Relaxed surfaces of ZnO (Fm-3m)

Miller indices refer to the conventional cell with roughly a = 4.3 Å. A slab's termination, or an adsorbate's site, needn't be the most stable one. Unless it was free, the lattice is the bulk crystal's, which may come from another functional.

A (331) slab (30 O and 30 Zn atoms), relaxed in r2SCAN:
60
Lattice="3.0176 0 0 0 13.1534 0 0 0 28.6255" pbc="T T F"
Zn 0 12.784 7.1
O 1.509 0.714 7.3
O 1.509 4.324 7.273
O 0 10.939 7.592
Zn 0 5.339 7.717
Zn 1.509 2.56 7.911
Zn 0 9.038 8.101
O 0 7.147 8.36
Zn 1.509 11.287 8.991
O 0 2.494 9.344
O 1.509 9.33 9.501
Zn 1.509 7.073 9.776
Zn 0 0.747 10.097
O 0 11.967 10.207
O 1.509 5.233 10.479
Zn 1.509 3.281 10.699
Zn 0 9.564 10.982
O 1.509 0.99 11.43
O 0 7.614 11.422
Zn 0 5.521 11.774
Zn 1.509 12.143 11.947
O 0 3.42 12.291
O 1.509 10.13 12.289
Zn 1.509 7.878 12.843
Zn 0 1.427 12.87
O 1.509 5.862 13.383
O 0 12.478 13.355
Zn 1.509 3.804 13.743
Zn 0 10.406 13.853
O 1.509 1.731 14.313
O 0 8.307 14.313
Zn 0 6.208 14.772
Zn 1.509 12.811 14.882
O 1.509 10.752 15.242
O 0 4.137 15.271
Zn 0 2.034 15.756
Zn 1.509 8.737 15.783
O 0 0.041 16.335
O 1.509 6.485 16.337
Zn 1.509 4.472 16.678
Zn 0 11.094 16.852
O 1.509 2.471 17.195
O 0 9.001 17.204
Zn 0 7.05 17.643
Zn 1.509 0.18 17.927
O 1.509 11.381 18.146
O 0 4.647 18.418
Zn 0 2.714 18.529
Zn 1.509 9.542 18.85
O 1.509 7.285 19.124
O 0 0.967 19.281
Zn 1.509 5.328 19.635
O 0 9.468 20.265
Zn 0 7.577 20.524
Zn 1.509 0.902 20.715
Zn 0 11.276 20.908
O 0 5.676 21.033
O 1.509 2.748 21.326
O 1.509 12.29 21.352
Zn 0 3.831 21.525
